Relaxed structures from a DFT study of the aqueous equilibrium [Ru(H2O)6]³⁺ + CH3O3S⁻ ⇌ [Ru(CH3O3S)(H2O)5]²⁺ + H2O; ligand, in any protonation state: methanesulfonate

They can include metastable forms and fragments. Learned potentials proposed many of the starting structures.

A dissolved species (1 C, 13 H, 8 O, 1 Ru and 1 S atoms, charge +2, doublet), relaxed in B3LYP-D4 in a continuum of water:
24
pbc="F F F"
Ru 0.643 -0.224 -0.512
O 0.06 0.01 1.39
S -1.337 -0.132 2.012
C -2.071 1.46 1.819
O -2.128 -1.095 1.249
O -1.18 -0.421 3.418
H -1.432 2.199 2.319
H -2.153 1.674 0.745
H -3.065 1.423 2.284
O 2.526 0.408 0.149
O 1.367 -0.407 -2.415
O 1.084 -2.167 -0.12
O -1.206 -0.864 -1.239
O 0.186 1.72 -0.883
H 2.625 0.375 1.118
H 3.271 -0.106 -0.211
H 2.326 -0.533 -2.528
H 0.913 -1.031 -3.01
H 0.582 -2.847 -0.604
H 2.023 -2.429 -0.121
H -1.66 -0.215 -1.805
H -1.805 -1.04 -0.471
H 0.932 2.329 -1.037
H -0.501 1.912 -1.546

A dissolved species (1 C, 13 H, 8 O, 1 Ru and 1 S atoms, charge +2, doublet), relaxed in B3LYP-D4 in a continuum of water:
24
pbc="F F F"
Ru -0.662 -0.259 -0.538
O 0.361 -0.834 1.087
S 0.874 -0.005 2.273
C 2.464 0.564 1.765
O 1.02 -0.884 3.41
O 0.015 1.16 2.478
H 2.338 1.191 0.874
H 2.883 1.148 2.596
H 3.089 -0.311 1.546
O -0.474 -2.246 -1.176
O 1.076 0.258 -1.452
O -0.98 1.708 0.082
O -2.39 -0.782 0.4
O -1.721 0.19 -2.227
H -0.322 -2.346 -2.133
H 0.25 -2.73 -0.74
H 1.215 1.198 -1.666
H 1.357 -0.27 -2.222
H -0.495 2.371 -0.441
H -0.665 1.799 1.017
H -2.867 -1.557 0.052
H -3.043 -0.077 0.565
H -1.701 1.11 -2.546
H -1.621 -0.395 -3

A dissolved species (1 C, 13 H, 8 O, 1 Ru and 1 S atoms, charge +2, doublet), relaxed in B3LYP-D4 in a continuum of water:
24
pbc="F F F"
Ru 0.632 -0.443 -0.586
O -0.198 0.892 0.688
S -1.637 0.748 1.194
C -1.858 2.171 2.202
O -1.76 -0.453 2.011
O -2.551 0.802 0.058
H -1.125 2.133 3.018
H -2.883 2.128 2.595
H -1.715 3.062 1.577
O 2.127 -0.773 0.759
O 1.508 -1.698 -1.955
O -0.883 -0.115 -1.915
O 1.696 1.151 -1.393
O -0.402 -2.06 0.217
H 3.033 -0.851 0.407
H -1.701 0.213 -1.466
H -0.987 -2.515 -0.415
H 2.147 1.707 -0.732
H 1.376 -2.655 -1.822
H 2.455 -1.561 -2.139
H -0.966 -1.802 0.984
H 1.997 -1.494 1.402
H 2.373 0.907 -2.05
H -0.677 0.507 -2.637

A dissolved species (1 C, 13 H, 8 O, 1 Ru and 1 S atoms, charge +2, doublet), relaxed in B3LYP-D4 in a continuum of water:
24
pbc="F F F"
Ru -0.765 0.425 0.047
O 0.211 -1.202 0.687
S 1.699 -1.382 1.021
C 2.452 -1.788 -0.521
O 2.262 -0.115 1.485
O 1.829 -2.498 1.928
H 1.976 -2.698 -0.909
H 3.521 -1.956 -0.33
H 2.309 -0.945 -1.209
O -1.232 0.875 1.974
O -0.29 -0.049 -1.87
O 0.852 1.735 0.194
O -1.884 2.014 -0.586
O -2.441 -0.819 -0.122
H -2.262 -1.739 0.144
H 0.302 0.554 -2.355
H 1.587 1.278 0.675
H -2.67 1.834 -1.134
H -0.865 1.698 2.345
H -1.411 2.767 -0.984
H -3.204 -0.535 0.414
H -1.022 -0.294 -2.465
H 1.217 2.017 -0.664
H -2.17 0.822 2.236

A dissolved species (1 C, 13 H, 8 O, 1 Ru and 1 S atoms, charge +2, doublet), relaxed in B3LYP-D4 in a continuum of water:
24
pbc="F F F"
Ru 0.419 0.168 0.773
O -1.158 -0.816 0.024
S -1.3 -1.62 -1.275
C -1.768 -0.429 -2.488
O -2.371 -2.574 -1.104
O -0.006 -2.182 -1.661
H -2.698 0.052 -2.16
H -1.918 -0.967 -3.435
H -0.958 0.305 -2.584
O 1.94 1.205 1.663
O 1.806 -0.554 -0.608
O 0.831 -1.436 1.952
O -0.893 0.847 2.256
O -0.015 1.763 -0.41
H 1.699 1.952 2.24
H 2.684 1.491 1.103
H 1.359 -1.227 -1.181
H 2.157 0.13 -1.205
H 0.766 -1.31 2.916
H 1.651 -1.929 1.769
H -1.833 0.788 2.004
H -0.749 1.773 2.522
H -0.239 2.602 0.032
H 0.595 1.966 -1.143

A dissolved species (1 C, 13 H, 8 O, 1 Ru and 1 S atoms, charge +2, doublet), relaxed in B3LYP-D4 in a continuum of water:
24
pbc="F F F"
Ru 0.023 -0.207 -0.849
O -0.946 -0.52 0.877
S -0.423 -0.628 2.315
C -0.49 1.022 2.935
O -1.333 -1.457 3.07
O 0.974 -1.059 2.311
H -1.53 1.369 2.878
H -0.143 0.994 3.977
H 0.168 1.649 2.321
O -1.882 0 -1.694
O 0.118 1.779 -0.443
O 0.872 0.097 -2.684
O 1.946 -0.395 -0.063
O -0.064 -2.202 -1.235
H 1.004 2.168 -0.32
H -2.579 0.18 -1.037
H 0.782 -2.681 -1.292
H 2.501 -1.04 -0.536
H 0.335 0.547 -3.361
H -1.945 0.719 -2.348
H -0.4 2.384 -1.005
H 1.87 -0.716 0.871
H 1.765 0.488 -2.708
H -0.621 -2.49 -1.981

A dissolved species with 12 outer waters (1 C, 37 H, 20 O, 1 Ru and 1 S atoms, charge +2, doublet), relaxed in B3LYP-D4 in a continuum of water:
60
pbc="F F F"
Ru -0.253 0.086 0.725
O 0.837 -0.524 2.332
S 1.426 0.315 3.451
C 2.85 1.1 2.765
O 1.863 -0.591 4.503
O 0.494 1.357 3.87
H 2.525 1.769 1.96
H 3.333 1.668 3.571
H 3.52 0.321 2.38
O -0.166 -1.91 0.09
O 1.48 0.528 -0.243
O -0.46 2.081 1.382
O -1.937 -0.344 1.742
O -1.289 0.576 -0.973
H -0.268 -1.952 -0.897
H 0.696 -2.388 0.331
H 1.627 1.502 -0.359
H 1.698 0.057 -1.104
H 0.187 2.674 0.92
H -0.253 2.128 2.34
H -2.392 -1.2 1.501
H -2.609 0.387 1.936
H -1.046 1.467 -1.379
H -1.143 -0.119 -1.682
O -3.054 4.096 -1.327
H -3.505 3.25 -1.095
H -3.584 4.483 -2.041
O 2.877 -3.001 3.298
H 3.841 -2.983 3.401
H 2.559 -2.209 3.777
O -3.93 1.587 -0.586
H -3.118 1.069 -0.773
H -4.654 1.123 -1.035
O -0.745 2.93 -2.029
H -0.639 2.907 -2.992
H -1.577 3.45 -1.851
O -2.666 -2.772 0.998
H -3.294 -2.844 0.262
H -1.779 -2.764 0.578
O 1.297 3.185 -0.307
H 0.648 3.307 -1.043
H 1.885 3.954 -0.297
O -0.548 -1.418 -2.506
H -0.967 -1.938 -3.234
H 0.39 -1.242 -2.745
O -3.731 1.499 2.135
H -3.337 2.33 2.446
H -3.927 1.644 1.178
O 2.106 -0.748 -2.463
H 2.559 -0.202 -3.124
H 2.766 -1.422 -2.163
O -1.699 -2.879 -4.498
H -2.39 -2.406 -4.989
H -2.14 -3.677 -4.165
O 1.998 -3.211 0.681
H 2.717 -2.973 0.057
H 2.351 -3.074 1.592
O 3.825 -2.555 -1.351
H 4.666 -2.149 -1.084
H 4.078 -3.335 -1.871
